Relaxed structures from a DFT study of the reaction SnH2* → SnH* + H* (decomposition of an adsorbed fragment; the group's H moves to a surface Si atom that is two bonds from its site) bridging the two atoms of one dimer (Si and Si) on otherwise clean Si(001)-2×1

They can include metastable forms and reference structures, such as a clean host or a free molecule. Learned potentials proposed many of the starting structures, and made any amorphous part.

A slab (H34Si112Sn), relaxed in r2SCAN+rVV10 with the first 64 atoms held:
147
Lattice="15.3748 0 0 0 15.3748 0 0 0 25" pbc="T T F"
H 1.922 0.789 6
H 5.766 0.789 6
H 9.609 0.789 6
H 13.453 0.789 6
H 1.922 3.055 6
H 5.766 3.055 6
H 9.609 3.055 6
H 13.453 3.055 6
H 1.922 4.633 6
H 5.766 4.633 6
H 9.609 4.633 6
H 13.453 4.633 6
H 1.922 6.899 6
H 5.766 6.899 6
H 9.609 6.899 6
H 13.453 6.899 6
H 1.922 8.476 6
H 5.766 8.476 6
H 9.609 8.476 6
H 13.453 8.476 6
H 1.922 10.742 6
H 5.766 10.742 6
H 9.609 10.742 6
H 13.453 10.742 6
H 1.922 12.32 6
H 5.766 12.32 6
H 9.609 12.32 6
H 13.453 12.32 6
H 1.922 14.586 6
H 5.766 14.586 6
H 9.609 14.586 6
H 13.453 14.586 6
Si 1.922 1.922 6.968
Si 5.766 1.922 6.968
Si 9.609 1.922 6.968
Si 13.453 1.922 6.968
Si 1.922 5.766 6.968
Si 5.766 5.766 6.968
Si 9.609 5.766 6.968
Si 13.453 5.766 6.968
Si 1.922 9.609 6.968
Si 5.766 9.609 6.968
Si 9.609 9.609 6.968
Si 13.453 9.609 6.968
Si 1.922 13.453 6.968
Si 5.766 13.453 6.968
Si 9.609 13.453 6.968
Si 13.453 13.453 6.968
Si 0 1.922 8.327
Si 3.844 1.922 8.327
Si 7.687 1.922 8.327
Si 11.531 1.922 8.327
Si 0 5.766 8.327
Si 3.844 5.766 8.327
Si 7.687 5.766 8.327
Si 11.531 5.766 8.327
Si 0 9.609 8.327
Si 3.844 9.609 8.327
Si 7.687 9.609 8.327
Si 11.531 9.609 8.327
Si 0 13.453 8.327
Si 3.844 13.453 8.327
Si 7.687 13.453 8.327
Si 11.531 13.453 8.327
Si 3.864 0 9.686
Si 11.546 0 9.685
Si 15.315 0.001 9.677
Si 3.902 3.841 9.676
Si 7.673 3.845 9.689
Si 11.584 3.847 9.691
Si 15.355 3.842 9.684
Si 3.862 7.687 9.683
Si 7.639 7.689 9.69
Si 11.548 7.687 9.688
Si 15.316 7.685 9.677
Si 3.904 11.533 9.676
Si 7.669 11.531 9.686
Si 11.584 11.53 9.685
Si 15.359 11.532 9.682
Si 7.628 15.373 9.685
Si 1.893 0.001 10.938
Si 1.95 3.842 10.938
Si 1.893 7.686 10.938
Si 1.953 11.532 10.938
Si 9.632 3.856 10.968
Si 9.592 7.697 10.967
Si 9.632 11.531 10.953
Si 9.583 15.371 10.951
Si 13.43 0.004 11.13
Si 5.786 3.833 11.128
Si 13.479 3.839 11.139
Si 5.742 7.689 11.134
Si 13.433 7.677 11.132
Si 5.784 11.541 11.132
Si 13.479 11.532 11.129
Si 5.74 15.372 11.144
Si 1.921 1.921 12.266
Si 9.603 1.921 12.276
Si 1.92 5.764 12.263
Si 9.629 5.786 12.307
Si 1.923 9.609 12.263
Si 9.605 9.617 12.29
Si 9.574 13.448 12.274
Si 1.923 13.454 12.265
Si 13.455 1.916 12.548
Si 5.742 5.754 12.522
Si 13.455 5.756 12.545
Si 5.753 9.616 12.528
Si 13.473 9.608 12.522
Si 13.47 13.457 12.53
Si 5.765 1.921 12.551
Si 5.772 13.455 12.555
Si 0.107 1.811 13.803
Si 7.79 1.808 13.813
Si 3.736 2.028 13.801
Si 11.427 2.021 13.801
Si 3.732 5.654 13.798
Si 11.441 5.693 13.813
Si 7.752 5.802 13.786
Si 0.106 5.868 13.796
Si 0.109 9.498 13.796
Si 7.776 9.619 13.768
Si 11.455 9.605 13.766
Si 3.737 9.719 13.796
Si 3.74 13.347 13.798
Si 11.44 13.414 13.766
Si 7.801 13.512 13.806
Si 0.11 13.562 13.801
Si 2.851 -0.001 14.535
Si 10.494 0.02 14.539
Si 0.991 3.841 14.535
Si 2.856 7.688 14.53
Si 0.989 11.529 14.531
Si 8.699 3.819 14.552
Si 10.898 7.673 14.94
Si 10.752 11.511 14.939
Si 8.349 7.712 15.004
Si 8.354 11.547 14.986
Si 10.919 3.849 15.221
Si 8.28 15.354 15.247
Si 0.627 -0.001 15.266
Si 3.214 3.842 15.262
Si 0.631 7.683 15.254
Si 3.212 11.533 15.255
H 7.856 11.526 16.391
H 9.622 5.998 17.289
Sn 9.662 7.771 17.269

A slab (H36Si112Sn), relaxed in r2SCAN+rVV10 with the first 64 atoms held:
149
Lattice="15.3748 0 0 0 15.3748 0 0 0 25" pbc="T T F"
H 1.922 0.789 6
H 5.766 0.789 6
H 9.609 0.789 6
H 13.453 0.789 6
H 1.922 3.055 6
H 5.766 3.055 6
H 9.609 3.055 6
H 13.453 3.055 6
H 1.922 4.633 6
H 5.766 4.633 6
H 9.609 4.633 6
H 13.453 4.633 6
H 1.922 6.899 6
H 5.766 6.899 6
H 9.609 6.899 6
H 13.453 6.899 6
H 1.922 8.476 6
H 5.766 8.476 6
H 9.609 8.476 6
H 13.453 8.476 6
H 1.922 10.742 6
H 5.766 10.742 6
H 9.609 10.742 6
H 13.453 10.742 6
H 1.922 12.32 6
H 5.766 12.32 6
H 9.609 12.32 6
H 13.453 12.32 6
H 1.922 14.586 6
H 5.766 14.586 6
H 9.609 14.586 6
H 13.453 14.586 6
Si 1.922 1.922 6.968
Si 5.766 1.922 6.968
Si 9.609 1.922 6.968
Si 13.453 1.922 6.968
Si 1.922 5.766 6.968
Si 5.766 5.766 6.968
Si 9.609 5.766 6.968
Si 13.453 5.766 6.968
Si 1.922 9.609 6.968
Si 5.766 9.609 6.968
Si 9.609 9.609 6.968
Si 13.453 9.609 6.968
Si 1.922 13.453 6.968
Si 5.766 13.453 6.968
Si 9.609 13.453 6.968
Si 13.453 13.453 6.968
Si 0 1.922 8.327
Si 3.844 1.922 8.327
Si 7.687 1.922 8.327
Si 11.531 1.922 8.327
Si 0 5.766 8.327
Si 3.844 5.766 8.327
Si 7.687 5.766 8.327
Si 11.531 5.766 8.327
Si 0 9.609 8.327
Si 3.844 9.609 8.327
Si 7.687 9.609 8.327
Si 11.531 9.609 8.327
Si 0 13.453 8.327
Si 3.844 13.453 8.327
Si 7.687 13.453 8.327
Si 11.531 13.453 8.327
Si 3.866 0 9.687
Si 7.631 0.001 9.688
Si 11.546 -0.001 9.686
Si 3.902 3.841 9.677
Si 7.661 3.842 9.678
Si 11.585 3.844 9.681
Si 15.357 3.843 9.683
Si 3.865 7.687 9.687
Si 7.641 7.686 9.691
Si 11.55 7.688 9.687
Si 15.313 7.689 9.681
Si 3.902 11.534 9.677
Si 7.671 11.534 9.684
Si 11.588 11.531 9.686
Si 15.354 11.532 9.686
Si 15.316 15.373 9.679
Si 1.894 -0.001 10.939
Si 1.951 3.843 10.939
Si 9.625 3.85 10.933
Si 1.893 7.688 10.939
Si 1.951 11.532 10.939
Si 9.585 0.005 10.957
Si 9.594 7.679 10.965
Si 9.633 11.529 10.95
Si 5.743 0.003 11.147
Si 5.784 3.835 11.132
Si 13.476 3.843 11.132
Si 5.747 7.685 11.141
Si 13.429 7.693 11.141
Si 5.788 11.542 11.129
Si 13.477 11.53 11.143
Si 13.429 15.366 11.132
Si 1.924 1.921 12.266
Si 9.578 1.938 12.259
Si 1.922 5.766 12.266
Si 9.61 5.751 12.274
Si 1.92 9.61 12.266
Si 9.638 9.611 12.274
Si 1.922 13.453 12.266
Si 9.61 13.452 12.283
Si 13.467 1.914 12.529
Si 5.758 5.754 12.537
Si 13.461 5.762 12.538
Si 5.747 9.623 12.53
Si 5.775 1.923 12.558
Si 13.447 9.615 12.558
Si 5.766 13.453 12.553
Si 13.453 13.453 12.553
Si 0.109 1.81 13.801
Si 7.814 1.868 13.802
Si 3.741 2.029 13.8
Si 11.427 1.951 13.75
Si 3.738 5.655 13.798
Si 7.794 5.734 13.765
Si 11.426 5.732 13.766
Si 0.106 5.873 13.799
Si 0.104 9.501 13.801
Si 7.779 9.604 13.762
Si 3.733 9.722 13.801
Si 11.414 9.7 13.802
Si 3.736 13.346 13.803
Si 11.431 13.339 13.823
Si 0.108 13.558 13.803
Si 7.79 13.569 13.82
Si 2.853 0.002 14.536
Si 0.988 3.843 14.532
Si 2.857 7.687 14.531
Si 0.992 11.528 14.537
Si 10.494 15.343 14.538
Si 8.724 11.575 14.557
Si 8.42 7.675 14.924
Si 10.844 7.701 14.897
Si 8.379 3.818 15
Si 10.784 3.835 15.01
Si 8.283 0.027 15.244
Si 3.211 3.842 15.257
Si 0.633 7.687 15.258
Si 3.216 11.533 15.265
Si 10.941 11.519 15.265
Si 0.629 15.372 15.263
H 7.856 3.839 16.398
H 11.347 3.812 16.391
Sn 9.661 7.664 17.184
H 9.627 6.209 18.079
H 9.616 9.044 18.186

A slab (H34Si112Sn), relaxed in r2SCAN+rVV10 with the first 64 atoms held:
147
Lattice="15.3748 0 0 0 15.3748 0 0 0 25" pbc="T T F"
H 1.922 0.789 6
H 5.766 0.789 6
H 9.609 0.789 6
H 13.453 0.789 6
H 1.922 3.055 6
H 5.766 3.055 6
H 9.609 3.055 6
H 13.453 3.055 6
H 1.922 4.633 6
H 5.766 4.633 6
H 9.609 4.633 6
H 13.453 4.633 6
H 1.922 6.899 6
H 5.766 6.899 6
H 9.609 6.899 6
H 13.453 6.899 6
H 1.922 8.476 6
H 5.766 8.476 6
H 9.609 8.476 6
H 13.453 8.476 6
H 1.922 10.742 6
H 5.766 10.742 6
H 9.609 10.742 6
H 13.453 10.742 6
H 1.922 12.32 6
H 5.766 12.32 6
H 9.609 12.32 6
H 13.453 12.32 6
H 1.922 14.586 6
H 5.766 14.586 6
H 9.609 14.586 6
H 13.453 14.586 6
Si 1.922 1.922 6.968
Si 5.766 1.922 6.968
Si 9.609 1.922 6.968
Si 13.453 1.922 6.968
Si 1.922 5.766 6.968
Si 5.766 5.766 6.968
Si 9.609 5.766 6.968
Si 13.453 5.766 6.968
Si 1.922 9.609 6.968
Si 5.766 9.609 6.968
Si 9.609 9.609 6.968
Si 13.453 9.609 6.968
Si 1.922 13.453 6.968
Si 5.766 13.453 6.968
Si 9.609 13.453 6.968
Si 13.453 13.453 6.968
Si 0 1.922 8.327
Si 3.844 1.922 8.327
Si 7.687 1.922 8.327
Si 11.531 1.922 8.327
Si 0 5.766 8.327
Si 3.844 5.766 8.327
Si 7.687 5.766 8.327
Si 11.531 5.766 8.327
Si 0 9.609 8.327
Si 3.844 9.609 8.327
Si 7.687 9.609 8.327
Si 11.531 9.609 8.327
Si 0 13.453 8.327
Si 3.844 13.453 8.327
Si 7.687 13.453 8.327
Si 11.531 13.453 8.327
Si 3.865 -0.001 9.686
Si 7.629 0.002 9.686
Si 11.546 0 9.685
Si 15.316 -0.001 9.677
Si 3.904 3.841 9.677
Si 7.668 3.844 9.685
Si 11.584 3.845 9.684
Si 15.359 3.843 9.682
Si 3.863 7.688 9.683
Si 7.639 7.686 9.69
Si 11.548 7.688 9.687
Si 15.315 7.689 9.678
Si 3.902 11.534 9.676
Si 7.673 11.529 9.689
Si 11.583 11.528 9.691
Si 15.355 11.533 9.684
Si 1.893 -0.001 10.938
Si 1.952 3.842 10.938
Si 1.893 7.688 10.937
Si 1.95 11.532 10.937
Si 9.583 0.004 10.952
Si 9.631 3.846 10.952
Si 9.592 7.679 10.966
Si 9.631 11.518 10.968
Si 5.741 0.001 11.145
Si 5.784 3.834 11.132
Si 13.479 3.844 11.129
Si 5.742 7.686 11.134
Si 13.433 7.698 11.132
Si 5.786 11.541 11.129
Si 13.479 11.535 11.139
Si 13.43 15.37 11.13
Si 1.923 1.92 12.265
Si 9.574 1.929 12.273
Si 1.923 5.766 12.263
Si 9.604 5.759 12.289
Si 1.919 9.611 12.263
Si 9.63 9.589 12.306
Si 1.92 13.453 12.266
Si 9.603 13.453 12.277
Si 13.472 1.918 12.529
Si 5.753 5.758 12.528
Si 13.471 5.768 12.523
Si 5.743 9.62 12.524
Si 13.453 9.619 12.547
Si 13.454 13.458 12.547
Si 5.772 1.919 12.556
Si 5.765 13.452 12.552
Si 0.11 1.81 13.801
Si 7.801 1.862 13.806
Si 3.739 2.028 13.797
Si 11.441 1.961 13.763
Si 3.737 5.657 13.795
Si 7.776 5.757 13.769
Si 11.452 5.775 13.767
Si 0.109 5.876 13.796
Si 0.106 9.504 13.796
Si 7.754 9.569 13.786
Si 3.731 9.723 13.799
Si 11.438 9.681 13.814
Si 3.734 13.346 13.801
Si 11.428 13.352 13.803
Si 0.106 13.562 13.803
Si 7.789 13.563 13.814
Si 2.85 0.001 14.534
Si 0.987 3.845 14.531
Si 2.855 7.689 14.529
Si 0.991 11.532 14.534
Si 10.498 15.355 14.539
Si 8.701 11.552 14.552
Si 10.75 3.866 14.932
Si 10.897 7.704 14.949
Si 8.353 3.828 14.986
Si 8.349 7.661 15.009
Si 8.285 0.02 15.245
Si 10.92 11.526 15.224
Si 0.626 -0.001 15.266
Si 3.211 3.843 15.252
Si 0.63 7.69 15.255
Si 3.214 11.534 15.265
H 7.857 3.849 16.392
Sn 9.659 7.606 17.279
H 9.621 9.38 17.299
